Relaxed structures: GaH2F

In GaH2F, every Ga atom was replaced by Al, Sc or In. Each began in the structure of GaH2F, and the atoms and the lattice relaxed within its symmetry.

GaH2F (P4/mmm), relaxed in r2SCAN (VASP):
{"group": "P4/mmm", "cell": {"a": 3.384, "c": 3.916}, "sites": [["F", "1c", 0.5, 0.5, 0], ["Ga", "1d", 0.5, 0.5, 0.5], ["H", "2e", 0, 0.5, 0.5]]}

GaH2F (P4/mmm), relaxed in PBEsol (Quantum ESPRESSO):
{"group": "P4/mmm", "cell": {"a": 3.412, "c": 3.932}, "sites": [["F", "1c", 0.5, 0.5, 0], ["Ga", "1d", 0.5, 0.5, 0.5], ["H", "2e", 0, 0.5, 0.5]]}

GaH2F (P4/mmm), relaxed in AM05 (VASP):
{"group": "P4/mmm", "cell": {"a": 3.42, "c": 3.947}, "sites": [["F", "1c", 0.5, 0.5, 0], ["Ga", "1d", 0.5, 0.5, 0.5], ["H", "2e", 0, 0.5, 0.5]]}

GaH2F (P4/mmm), relaxed in SCAN (VASP):
{"group": "P4/mmm", "cell": {"a": 3.381, "c": 3.902}, "sites": [["F", "1c", 0.5, 0.5, 0], ["Ga", "1d", 0.5, 0.5, 0.5], ["H", "2e", 0, 0.5, 0.5]]}

AlH2F (P4/mmm), relaxed in r2SCAN (VASP):
{"group": "P4/mmm", "cell": {"a": 3.357, "c": 3.631}, "sites": [["Al", "1d", 0.5, 0.5, 0.5], ["F", "1c", 0.5, 0.5, 0], ["H", "2e", 0, 0.5, 0.5]]}

AlH2F (P4/mmm), relaxed in PBEsol (Quantum ESPRESSO):
{"group": "P4/mmm", "cell": {"a": 3.392, "c": 3.641}, "sites": [["Al", "1d", 0.5, 0.5, 0.5], ["F", "1c", 0.5, 0.5, 0], ["H", "2e", 0, 0.5, 0.5]]}

AlH2F (P4/mmm), relaxed in SCAN (VASP):
{"group": "P4/mmm", "cell": {"a": 3.35, "c": 3.624}, "sites": [["Al", "1d", 0.5, 0.5, 0.5], ["F", "1c", 0.5, 0.5, 0], ["H", "2e", 0, 0.5, 0.5]]}

ScH2F (P4/mmm), unstable to distortion according to a learned potential, relaxed in r2SCAN (VASP):
{"group": "P4/mmm", "cell": {"a": 3.877, "c": 4.029}, "sites": [["F", "1c", 0.5, 0.5, 0], ["H", "2e", 0, 0.5, 0.5], ["Sc", "1d", 0.5, 0.5, 0.5]]}

ScH2F (P4/mmm), unstable to distortion according to a learned potential, relaxed in AM05 (VASP):
{"group": "P4/mmm", "cell": {"a": 3.891, "c": 4.014}, "sites": [["F", "1c", 0.5, 0.5, 0], ["H", "2e", 0, 0.5, 0.5], ["Sc", "1d", 0.5, 0.5, 0.5]]}

ScH2F (P4/mmm), unstable to distortion according to a learned potential, relaxed in SCAN (VASP):
{"group": "P4/mmm", "cell": {"a": 3.868, "c": 4.016}, "sites": [["F", "1c", 0.5, 0.5, 0], ["H", "2e", 0, 0.5, 0.5], ["Sc", "1d", 0.5, 0.5, 0.5]]}

InH2F (P4/mmm), relaxed in r2SCAN (VASP):
{"group": "P4/mmm", "cell": {"a": 3.752, "c": 4.288}, "sites": [["F", "1c", 0.5, 0.5, 0], ["H", "2e", 0, 0.5, 0.5], ["In", "1d", 0.5, 0.5, 0.5]]}

InH2F (P4/mmm), relaxed in SCAN (VASP):
{"group": "P4/mmm", "cell": {"a": 3.741, "c": 4.276}, "sites": [["F", "1c", 0.5, 0.5, 0], ["H", "2e", 0, 0.5, 0.5], ["In", "1d", 0.5, 0.5, 0.5]]}

AlH2F (P4/mmm), held on the lattice of GaH2F, relaxed in r2SCAN (VASP):
{"group": "P4/mmm", "cell": {"a": 3.384, "c": 3.916}, "sites": [["Al", "1d", 0.5, 0.5, 0.5], ["F", "1c", 0.5, 0.5, 0], ["H", "2e", 0, 0.5, 0.5]]}

AlH2F (P4/mmm), held on the lattice of GaH2F, relaxed in PBEsol (Quantum ESPRESSO):
{"group": "P4/mmm", "cell": {"a": 3.412, "c": 3.932}, "sites": [["Al", "1d", 0.5, 0.5, 0.5], ["F", "1c", 0.5, 0.5, 0], ["H", "2e", 0, 0.5, 0.5]]}

AlH2F (P4/mmm), held on the lattice of GaH2F, relaxed in SCAN (VASP):
{"group": "P4/mmm", "cell": {"a": 3.381, "c": 3.902}, "sites": [["Al", "1d", 0.5, 0.5, 0.5], ["F", "1c", 0.5, 0.5, 0], ["H", "2e", 0, 0.5, 0.5]]}
